Relaxed structures from a DFT study of these cases:
- tetrakis(dimethylamido)hafnium adsorbed on a full inhibitor layer of hexafluoroacetylacetone (enol) (bound by Hhfac → C5HO2F6* + ½ H2; 2.0 per nm²) on bare W(110)
- the reaction Hf(NMe2)4 → C8H23HfN4* + H* (by C-H scission; Hf(NMe2)4 = tetrakis(dimethylamido)hafnium) at a full inhibitor layer of hexafluoroacetylacetone (enol) (bound by Hhfac → C5HO2F6* + ½ H2; 2.0 per nm²) on bare W(110)
- tetrakis(dimethylamido)hafnium adsorbed on a full inhibitor layer of hexafluoroacetylacetone (enol) (bound by Hhfac → C5HO2F6* + ½ H2; 2.0 per nm²), less one molecule per cell, on bare W(110)
- the reaction Hf(NMe2)4 → C8H23HfN4* + H* (by C-H scission; Hf(NMe2)4 = tetrakis(dimethylamido)hafnium) at a full inhibitor layer of hexafluoroacetylacetone (enol) (bound by Hhfac → C5HO2F6* + ½ H2; 2.0 per nm²), less one molecule per cell, on bare W(110)

They can include metastable forms and reference structures, such as a clean host or a free molecule. Learned potentials proposed many of the starting structures, and made any amorphous part.

A slab (C18F12H26HfN4O4W84), relaxed in r2SCAN+rVV10 with the first 42 atoms held:
149
Lattice="12.9382 0 0 -5.9863 11.47 0 0 0 27.5" pbc="T T F"
W 3.862 0.273 6
W 11.586 0.819 6
W 6.373 1.365 6
W 1.159 1.912 6
W 8.883 2.458 6
W 3.669 3.004 6
W -1.545 3.55 6
W 6.179 4.096 6
W 0.965 4.643 6
W 8.69 5.189 6
W 3.476 5.735 6
W -1.738 6.281 6
W 5.986 6.827 6
W 0.772 7.374 6
W 8.497 7.92 6
W 3.283 8.466 6
W -1.931 9.012 6
W 5.793 9.558 6
W 0.579 10.104 6
W -4.635 10.651 6
W 3.09 11.197 6
W 0 0 8.235
W 7.724 0.546 8.235
W 2.51 1.092 8.235
W 10.235 1.639 8.235
W 5.021 2.185 8.235
W -0.193 2.731 8.235
W 7.531 3.277 8.235
W 2.317 3.823 8.235
W 10.042 4.37 8.235
W 4.828 4.916 8.235
W -0.386 5.462 8.235
W 7.338 6.008 8.235
W 2.124 6.554 8.235
W -3.09 7.101 8.235
W 4.635 7.647 8.235
W -0.579 8.193 8.235
W 7.145 8.739 8.235
W 1.931 9.285 8.235
W -3.283 9.832 8.235
W 4.441 10.378 8.235
W -0.772 10.924 8.235
W 11.567 0.818 10.441
W 0.756 7.386 10.438
W 0.569 10.111 10.442
W 3.853 0.273 10.481
W 6.377 1.371 10.465
W 1.15 1.899 10.498
W 8.88 2.454 10.467
W 3.665 3.007 10.481
W -1.544 3.545 10.47
W 6.179 4.088 10.473
W 0.973 4.633 10.478
W 8.697 5.188 10.478
W 3.481 5.733 10.511
W -1.738 6.261 10.455
W 6.001 6.81 10.462
W 8.518 7.923 10.497
W 3.272 8.45 10.518
W -1.931 9 10.457
W 5.766 9.571 10.456
W -4.632 10.639 10.517
W 3.07 11.182 10.493
W 7.732 0.582 12.65
W 10.244 1.626 12.602
W -0.208 2.741 12.623
W 7.536 3.288 12.612
W 10.035 4.363 12.634
W -0.419 5.461 12.623
W -0.581 8.179 12.558
W 7.104 8.682 12.627
W 4.469 10.397 12.639
W -0.705 10.888 12.58
W 2.558 1.075 12.67
W 5.012 2.161 12.662
W 2.275 3.777 12.688
W 4.819 4.905 12.664
W 7.357 5.957 12.651
W 1.994 6.527 12.677
W -3.089 7.07 12.692
W 4.739 7.622 12.713
W -3.139 9.823 12.74
W 6.895 11.441 12.724
W 1.887 9.264 12.758
O 4.308 9.052 14.246
O 4.281 6.294 14.293
O -3.61 8.463 14.309
O -3.641 11.24 14.293
C 2.911 6.384 14.637
C 7.954 8.545 14.633
H 4.795 1.669 14.656
C 2.298 7.721 14.697
C 2.953 9.043 14.674
C 7.312 9.858 14.674
C -5.018 11.203 14.661
H 7.477 1.078 14.95
F 7.563 6.237 15.133
F 2.58 4.087 15.161
H 6.366 9.829 15.209
H 1.384 7.725 15.285
H 5.266 3.276 15.399
H 7.54 2.753 15.55
C 5.012 2.238 15.656
C 2.536 5.385 15.681
C 7.558 7.532 15.665
C 0.776 0.492 15.944
F 1.305 1.729 15.903
C 7.321 1.721 15.876
H -1.039 9.291 15.905
F 3.55 10.952 15.936
C 2.85 9.807 15.958
H 4.031 2.213 16.139
F 1.301 5.55 16.149
F 6.333 7.722 16.144
F 1.564 10.109 16.241
H -2.015 10.73 16.229
F 12.414 0.609 16.259
N 6.009 1.573 16.402
H 8.091 1.405 16.581
F 3.38 5.356 16.721
F 8.411 7.471 16.695
C -1.64 9.801 16.679
H -2.517 9.173 16.884
F 3.319 9.097 17.013
F -4.609 11.327 16.982
H 0.292 8.306 17.789
N -0.868 10.07 17.878
Hf 5.502 0.556 18.19
H 2.179 10.94 18.421
H 3.156 3.383 18.475
C -0.355 8.864 18.484
H 4.913 3.251 18.609
H -1.169 8.188 18.782
H 1.759 1.402 19.047
N 3.868 1.446 18.954
C 3.965 2.893 19.034
H 9.061 0.78 19.206
C 8.221 0.082 19.326
H 0.231 9.101 19.375
H -3.417 11.34 19.409
C 2.636 0.952 19.529
N 6.966 0.773 19.56
H 3.917 3.249 20.073
H 2.482 10.873 20.154
H 2.581 1.186 20.601
C 6.989 1.535 20.79
H 7.781 2.296 20.778
H 6.034 2.039 20.945
H 7.173 0.886 21.658

A slab (C18F12H26HfN4O4W84), relaxed in r2SCAN+rVV10 with the first 42 atoms held:
149
Lattice="12.9382 0 0 -5.9863 11.47 0 0 0 27.5" pbc="T T F"
W 3.862 0.273 6
W 11.586 0.819 6
W 6.373 1.365 6
W 1.159 1.912 6
W 8.883 2.458 6
W 3.669 3.004 6
W -1.545 3.55 6
W 6.179 4.096 6
W 0.965 4.643 6
W 8.69 5.189 6
W 3.476 5.735 6
W -1.738 6.281 6
W 5.986 6.827 6
W 0.772 7.374 6
W 8.497 7.92 6
W 3.283 8.466 6
W -1.931 9.012 6
W 5.793 9.558 6
W 0.579 10.104 6
W -4.635 10.651 6
W 3.09 11.197 6
W 0 0 8.235
W 7.724 0.546 8.235
W 2.51 1.092 8.235
W 10.235 1.639 8.235
W 5.021 2.185 8.235
W -0.193 2.731 8.235
W 7.531 3.277 8.235
W 2.317 3.823 8.235
W 10.042 4.37 8.235
W 4.828 4.916 8.235
W -0.386 5.462 8.235
W 7.338 6.008 8.235
W 2.124 6.554 8.235
W -3.09 7.101 8.235
W 4.635 7.647 8.235
W -0.579 8.193 8.235
W 7.145 8.739 8.235
W 1.931 9.285 8.235
W -3.283 9.832 8.235
W 4.441 10.378 8.235
W -0.772 10.924 8.235
W 11.578 0.819 10.44
W -1.738 6.266 10.447
W 0.756 7.396 10.436
W 5.763 9.563 10.446
W 0.57 10.118 10.439
W 3.852 0.271 10.476
W 6.384 1.391 10.478
W 1.152 1.904 10.489
W 8.878 2.452 10.482
W 3.667 3.008 10.479
W -1.546 3.54 10.48
W 6.175 4.089 10.485
W 0.974 4.634 10.472
W 8.683 5.171 10.493
W 3.481 5.74 10.505
W 6 6.803 10.465
W 8.518 7.923 10.493
W 3.274 8.448 10.515
W -1.932 9.006 10.458
W -4.633 10.64 10.513
W 3.077 11.193 10.486
W 7.747 0.57 12.634
W -0.231 2.781 12.64
W 10.059 4.433 12.612
W -0.408 5.488 12.62
W 7.339 5.964 12.639
W -0.582 8.189 12.553
W 7.109 8.69 12.617
W 4.484 10.37 12.627
W -0.709 10.897 12.573
W 2.541 1.074 12.66
W 10.268 1.599 12.673
W 4.994 2.176 12.65
W 2.259 3.779 12.659
W 4.794 4.894 12.673
W 1.998 6.541 12.676
W -3.092 7.096 12.694
W 4.735 7.613 12.717
W 6.921 11.4 12.692
W 7.561 3.284 12.794
W 1.899 9.294 12.754
W -3.13 9.829 12.752
H 11.55 2.115 13.953
O 4.239 6.299 14.323
O -3.602 8.476 14.331
O 4.341 9.043 14.251
O -3.616 11.263 14.314
C 8.588 1.697 14.437
H 4.611 1.436 14.582
C 2.863 6.422 14.642
C 7.957 8.565 14.626
C 2.282 7.779 14.666
C 2.987 9.072 14.679
C 7.322 9.886 14.659
C -4.998 11.224 14.651
H 9.642 1.538 14.785
H 10.08 3.826 14.849
H 8.017 0.843 14.892
N 8.083 3.016 14.91
F 7.361 6.284 15.119
H 6.374 9.865 15.188
H 1.367 7.813 15.252
H 5.135 3.005 15.366
F 2.673 4.203 15.427
C 9.169 3.82 15.491
C 4.739 2.002 15.58
H 8.836 4.833 15.674
C 2.407 5.51 15.734
C 7.533 7.57 15.662
F 1.208 1.799 15.843
H -0.991 10.788 15.797
C 0.753 0.536 15.911
H 3.712 2.112 15.944
F 1.087 5.597 15.951
C 2.954 9.785 15.996
F 3.721 10.892 15.98
F 12.379 0.593 16.213
F 6.371 7.858 16.238
F 1.704 10.149 16.349
N 5.58 1.237 16.441
H 9.545 3.389 16.441
F 8.451 7.395 16.624
C -0.96 11.398 16.716
Hf 7.251 2.315 16.819
F 3.008 5.745 16.916
F 3.429 9.019 17.008
F -4.614 11.441 16.981
H 3.999 0.003 17.089
H 4.803 4.151 17.162
H 10.562 1.747 17.418
H 5.607 5.702 17.406
H -0.352 10.867 17.447
N 6.793 3.999 17.821
C 5.514 4.681 17.793
N 8.58 1.409 18.012
C 10 1.31 18.244
H 10.323 0.266 18.335
H 7.886 5.691 18.459
C 7.71 4.647 18.744
H 8.673 4.133 18.766
H 5.074 4.745 18.798
H 6.722 0.95 18.919
C 7.801 0.776 19.066
H 1.961 11.158 19.089
H 10.289 1.83 19.169
H 7.306 4.649 19.767
H 8.051 1.185 20.054
